Relaxed structures: Fm-3m TaC(100) on R3m NiS(11-20)

5 cells of TaC(100) on 3 of NiS(11-20), with [011] along [0001]; the film is strained by +4.2% and −1.0% in the plane and −0.2% along its normal. The learned potential PET-MAD placed the film on the substrate, for up to three pairs of terminations. DFT then relaxed up to 6 Å on each side of the interface, with the rest of the substrate held and the rest of the film rigid, and the same atoms of each slab alone.

The interface (30 C, 27 Ni, 27 S and 30 Ta atoms), relaxed in r2SCAN+rVV10:
114
Lattice="3.1176 0 0 0 16.4049 0 0 0 40.32" pbc="T T F"
S 0.057 0.907 6.979
S 2.135 6.375 6.979
S 1.096 11.843 6.979
Ni 0.539 4.934 7.739
Ni 2.618 10.402 7.739
Ni 1.578 15.87 7.739
Ni 1.695 1.765 8.364
Ni 0.655 7.233 8.364
Ni 2.734 12.701 8.364
S 2.077 3.82 8.689
S 1.038 9.288 8.689
S 3.117 14.756 8.689
S 1.564 0.944 10.377
S 0.525 6.413 10.377
S 2.603 11.881 10.377
Ni 2.045 4.749 10.713
Ni 1.006 10.217 10.713
Ni 3.084 15.685 10.713
Ni 3.114 1.44 11.945
S 0.447 3.628 11.945
Ni 2.075 6.908 11.945
S 2.525 9.097 11.945
Ni 1.036 12.376 11.945
S 1.486 14.565 11.945
Ni 2.075 4.748 13.192
Ni 1.036 10.217 13.192
Ni 3.114 15.685 13.192
S 1.486 0.92 13.539
S 0.447 6.388 13.539
S 2.525 11.857 13.539
S 2.584 3.653 15.049
S 1.464 9.111 15.14
S 0.407 14.588 15.134
Ni 1.104 2.028 15.381
Ni 3.062 7.494 15.477
Ni 1.975 12.986 15.474
S 2.596 0.866 16.607
Ni 1.159 4.198 16.628
S 1.455 6.404 16.626
Ni 3.085 9.716 16.595
S 0.266 11.851 16.727
Ni 2.012 15.112 16.758
Ni 1.171 2.018 17.808
Ni 1.785 13.001 18.018
S 2.796 3.567 18.201
S 0.209 14.598 18.508
Ni 1.456 7.416 18.611
S 3.021 8.88 18.634
S 1.452 1.066 19.747
S 1.546 11.659 19.755
S 1.383 5.689 19.863
Ni 3.058 16.027 20.247
Ni 2.942 4.224 20.288
Ni 3.081 10.23 20.374
C 2.988 3.551 22.119
C 2.994 0.236 22.182
Ta 1.436 1.91 22.208
Ta 1.456 11.838 22.201
C 3.01 13.396 22.219
Ta 1.42 5.306 22.253
C 2.992 6.909 22.284
Ta 1.448 8.445 22.345
C 3.015 10.105 22.256
Ta 1.445 14.981 22.325
Ta 3.002 0.33 24.414
C 1.439 1.941 24.371
Ta 2.991 3.566 24.374
C 1.437 5.202 24.431
C 1.442 8.511 24.417
Ta 3.003 10.213 24.412
C 1.444 11.785 24.426
C 1.443 15.053 24.416
Ta 3.002 6.819 24.505
Ta 3.003 13.357 24.489
C 2.999 0.295 26.644
Ta 1.438 1.921 26.597
C 2.998 3.576 26.633
Ta 1.438 5.237 26.63
Ta 1.443 8.488 26.62
C 3.001 10.136 26.649
Ta 1.445 15.084 26.607
C 2.998 6.863 26.685
Ta 1.439 11.788 26.653
C 3 13.432 26.676
Ta 2.998 0.298 28.859
C 1.44 1.938 28.859
Ta 2.998 3.579 28.859
C 1.44 5.219 28.859
Ta 2.998 6.859 28.859
C 1.44 8.5 28.859
Ta 2.998 10.14 28.859
C 1.44 11.781 28.859
Ta 2.998 13.421 28.859
C 1.44 15.062 28.859
Ta 1.441 1.936 31.024
Ta 1.441 5.217 31.024
Ta 1.441 8.498 31.024
Ta 1.441 11.779 31.024
Ta 1.441 15.06 31.024
C 3 0.297 31.098
C 3 3.578 31.098
C 3 6.859 31.098
C 3 10.14 31.098
C 3 13.421 31.098
Ta 3.003 0.299 33.147
Ta 3.003 3.58 33.147
Ta 3.003 6.861 33.147
Ta 3.003 10.142 33.147
Ta 3.003 13.423 33.147
C 1.444 1.937 33.357
C 1.444 5.218 33.357
C 1.444 8.499 33.357
C 1.444 11.78 33.357
C 1.444 15.061 33.357

The strained slab of Fm-3m TaC(100) alone (30 C and 30 Ta atoms), relaxed in r2SCAN+rVV10:
60
Lattice="3.1176 0 0 0 16.4049 0 0 0 25.6" pbc="T T F"
C 2.976 0.249 7.206
C 2.976 3.53 7.206
C 2.976 6.81 7.206
C 2.976 10.091 7.206
C 2.976 13.373 7.206
Ta 1.417 1.889 7.397
Ta 1.417 5.17 7.397
Ta 1.417 8.451 7.397
Ta 1.417 11.732 7.397
Ta 1.417 15.013 7.397
Ta 2.976 0.248 9.515
C 1.417 1.889 9.456
Ta 2.976 3.529 9.515
C 1.417 5.17 9.456
Ta 2.976 6.81 9.515
C 1.417 8.451 9.456
Ta 2.976 10.091 9.515
C 1.417 11.732 9.456
Ta 2.976 13.372 9.515
C 1.417 15.013 9.456
C 2.976 0.251 11.709
Ta 1.417 1.892 11.66
C 2.976 3.532 11.709
Ta 1.417 5.173 11.66
C 2.976 6.813 11.709
Ta 1.417 8.454 11.66
C 2.976 10.094 11.709
Ta 1.417 11.735 11.66
C 2.976 13.375 11.709
Ta 1.417 15.016 11.66
Ta 2.976 0.249 13.904
C 1.417 1.889 13.904
Ta 2.976 3.53 13.904
C 1.417 5.17 13.904
Ta 2.976 6.811 13.904
C 1.417 8.451 13.904
Ta 2.976 10.092 13.904
C 1.417 11.732 13.904
Ta 2.976 13.373 13.904
C 1.417 15.013 13.904
C 2.978 0.248 16.142
Ta 1.418 1.888 16.069
C 2.978 3.529 16.142
Ta 1.418 5.169 16.069
C 2.978 6.81 16.142
Ta 1.418 8.45 16.069
C 2.978 10.091 16.142
Ta 1.418 11.73 16.069
C 2.978 13.372 16.142
Ta 1.418 15.011 16.069
Ta 2.981 0.251 18.192
Ta 2.981 3.531 18.192
Ta 2.981 6.812 18.192
Ta 2.981 10.093 18.192
Ta 2.981 13.374 18.192
C 1.422 1.889 18.402
C 1.422 5.17 18.402
C 1.422 8.45 18.402
C 1.422 11.732 18.402
C 1.422 15.012 18.402

The interface (30 C, 27 Ni, 27 S and 30 Ta atoms), relaxed in r2SCAN+rVV10:
114
Lattice="3.1176 0 0 0 16.4049 0 0 0 40.32" pbc="T T F"
S 1.108 0.676 6.988
S 0.069 6.144 6.988
S 2.148 11.612 6.988
Ni 1.593 4.707 7.621
Ni 0.554 10.175 7.621
Ni 2.632 15.643 7.621
S 0.018 3.534 8.542
S 2.096 9.002 8.542
S 1.057 14.471 8.542
Ni 2.997 1.38 8.744
Ni 1.958 6.848 8.744
Ni 0.918 12.316 8.744
Ni 2.087 4.801 10.086
Ni 1.048 10.269 10.086
Ni 0.009 15.738 10.086
S 1.46 0.946 10.308
S 0.42 6.415 10.308
S 2.499 11.883 10.308
S 2.525 3.654 11.891
S 1.486 9.122 11.891
S 0.447 14.591 11.891
Ni 1.036 2.014 12.237
Ni 3.114 7.483 12.237
Ni 2.075 12.951 12.237
S 2.525 0.894 13.484
Ni 1.036 4.174 13.484
S 1.486 6.362 13.484
Ni 3.114 9.642 13.484
S 0.447 11.831 13.484
Ni 2.075 15.11 13.484
Ni 1.036 2.014 14.731
Ni 3.114 7.483 14.731
Ni 2.075 12.951 14.731
S 2.519 3.661 15.112
S 1.474 9.105 15.082
S 0.473 14.566 15.137
S 1.556 0.944 16.607
S 0.394 6.419 16.634
S 2.235 11.716 16.552
Ni 0.107 15.793 16.936
Ni 2.055 4.803 17.02
Ni 0.695 10.245 17.034
Ni 0.136 1.598 18.037
Ni 1.995 6.99 18.165
S 2.2 9.174 18.242
S 0.444 3.735 18.391
Ni 2.139 12.414 18.6
S 2.454 14.542 18.655
Ni 0.908 15.803 19.445
Ni 2 4.943 19.543
S 0.413 6.587 19.816
S 2.536 0.892 19.942
S 0.553 11.639 19.883
Ni 2.083 10.005 20.366
C 1.824 3.109 22.238
C 1.9 9.641 22.225
C 1.869 6.361 22.342
Ta 0.305 7.917 22.294
Ta 0.347 11.432 22.299
C 1.89 13.014 22.324
Ta 0.181 1.464 22.353
Ta 0.317 4.724 22.373
C 1.821 16.204 22.376
Ta 0.316 14.622 22.452
C 0.306 8.046 24.446
Ta 1.871 9.701 24.406
C 0.278 1.484 24.502
Ta 1.838 3.064 24.533
C 0.295 4.735 24.475
Ta 1.866 6.41 24.529
C 0.31 11.309 24.492
C 0.299 14.611 24.518
Ta 1.868 12.907 24.56
Ta 1.839 16.312 24.569
Ta 0.289 1.488 26.713
C 1.849 3.131 26.737
Ta 0.291 4.774 26.687
C 1.856 6.4 26.738
Ta 0.304 8.026 26.68
C 1.862 9.67 26.699
Ta 0.298 11.328 26.705
Ta 0.297 14.579 26.703
C 1.859 12.958 26.754
C 1.849 16.23 26.753
C 0.297 1.478 28.935
Ta 1.855 3.119 28.935
C 0.297 4.759 28.935
Ta 1.855 6.4 28.935
C 0.297 8.04 28.935
Ta 1.855 9.681 28.935
C 0.297 11.321 28.935
Ta 1.855 12.962 28.935
C 0.297 14.602 28.935
Ta 1.855 16.242 28.935
Ta 0.298 1.476 31.1
Ta 0.298 4.757 31.1
Ta 0.298 8.038 31.1
Ta 0.298 11.319 31.1
Ta 0.298 14.6 31.1
C 1.857 3.118 31.174
C 1.857 6.399 31.174
C 1.857 9.68 31.174
C 1.857 12.961 31.174
C 1.857 16.242 31.174
Ta 1.86 3.12 33.223
Ta 1.86 6.401 33.223
Ta 1.86 9.682 33.223
Ta 1.86 12.963 33.223
Ta 1.86 16.244 33.223
C 0.301 1.477 33.433
C 0.301 4.758 33.433
C 0.301 8.039 33.433
C 0.301 11.32 33.433
C 0.301 14.601 33.433

The interface (30 C, 27 Ni, 27 S and 30 Ta atoms), relaxed in r2SCAN+rVV10:
114
Lattice="3.1176 0 0 0 16.4049 0 0 0 40.32" pbc="T T F"
S 1.765 3.626 7.122
S 0.726 9.094 7.122
S 2.804 14.562 7.122
Ni 0.178 2.309 7.774
Ni 2.257 7.778 7.774
Ni 1.218 13.246 7.774
S 1.693 0.957 8.674
S 0.654 6.426 8.674
S 2.732 11.894 8.674
Ni 1.943 4.643 9.09
Ni 0.904 10.111 9.09
Ni 2.983 15.579 9.09
Ni 0.061 1.426 10.338
Ni 2.139 6.894 10.338
Ni 1.1 12.363 10.338
S 0.365 3.626 10.373
S 2.443 9.094 10.373
S 1.404 14.562 10.373
Ni 2.038 4.761 11.585
Ni 0.999 10.229 11.585
Ni 3.077 15.698 11.585
S 1.486 0.92 11.935
S 0.447 6.388 11.935
S 2.525 11.857 11.935
S 2.525 3.654 13.483
S 1.486 9.122 13.483
S 0.447 14.591 13.483
Ni 1.036 2.014 13.83
Ni 3.114 7.483 13.83
Ni 2.075 12.951 13.83
S 0.473 11.835 15.034
Ni 0.976 4.151 15.086
S 1.421 6.362 15.12
Ni 3.117 9.642 15.062
Ni 2.143 15.124 15.077
S 2.441 0.904 15.167
Ni 2.174 13.01 16.278
Ni 0.879 2.009 16.419
Ni 3.042 7.514 16.354
S 1.503 9.148 16.649
S 0.634 14.629 16.634
S 2.388 3.656 16.712
S 2.705 11.919 18.115
S 0.1 6.487 18.337
S 0.969 0.913 18.523
Ni 1.255 10.429 18.477
Ni 1.721 4.985 18.687
Ni 2.514 15.801 19.053
S 0.149 3.766 19.62
S 2.861 9.451 19.639
S 0.94 14.342 19.66
Ni 2.622 1.672 20.117
Ni 2.292 7.414 20.106
Ni 1.972 12.282 20.159
C 2.048 1.833 21.994
C 1.965 8.334 21.971
C 1.985 11.717 21.975
Ta 0.511 0.152 22.136
Ta 0.38 3.54 22.077
C 1.997 5.12 22.084
Ta 0.322 10.045 22.081
Ta 0.535 13.445 22.052
Ta 0.519 6.704 22.183
C 2.074 15.019 22.164
C 0.478 0.237 24.24
Ta 2.008 1.895 24.23
C 0.433 10.065 24.219
Ta 2.001 11.687 24.21
C 0.47 13.332 24.244
C 0.46 3.481 24.265
Ta 2.028 5.067 24.318
C 0.455 6.776 24.27
Ta 1.985 8.467 24.258
Ta 2.063 14.976 24.339
Ta 0.445 10.057 26.424
Ta 0.466 0.204 26.453
C 2.021 1.856 26.471
Ta 0.448 3.507 26.473
C 2.007 5.149 26.504
Ta 0.454 6.786 26.454
C 2.009 8.418 26.471
C 2.011 11.712 26.462
Ta 0.455 13.359 26.469
C 2.022 14.977 26.515
C 0.451 0.221 28.687
Ta 2.01 1.862 28.687
C 0.451 3.502 28.687
Ta 2.01 5.143 28.687
C 0.451 6.783 28.687
Ta 2.01 8.424 28.687
C 0.451 10.064 28.687
Ta 2.01 11.705 28.687
C 0.451 13.345 28.687
Ta 2.01 14.986 28.687
Ta 0.453 0.219 30.852
C 2.012 1.861 30.926
Ta 0.453 3.5 30.852
C 2.012 5.142 30.926
Ta 0.453 6.781 30.852
C 2.012 8.423 30.926
Ta 0.453 10.062 30.852
C 2.012 11.704 30.926
Ta 0.453 13.343 30.852
C 2.012 14.985 30.926
Ta 2.015 1.863 32.975
Ta 2.015 5.144 32.975
Ta 2.015 8.425 32.975
Ta 2.015 11.706 32.975
Ta 2.015 14.987 32.975
C 0.456 0.22 33.185
C 0.456 3.501 33.185
C 0.456 6.782 33.185
C 0.456 10.063 33.185
C 0.456 13.344 33.185
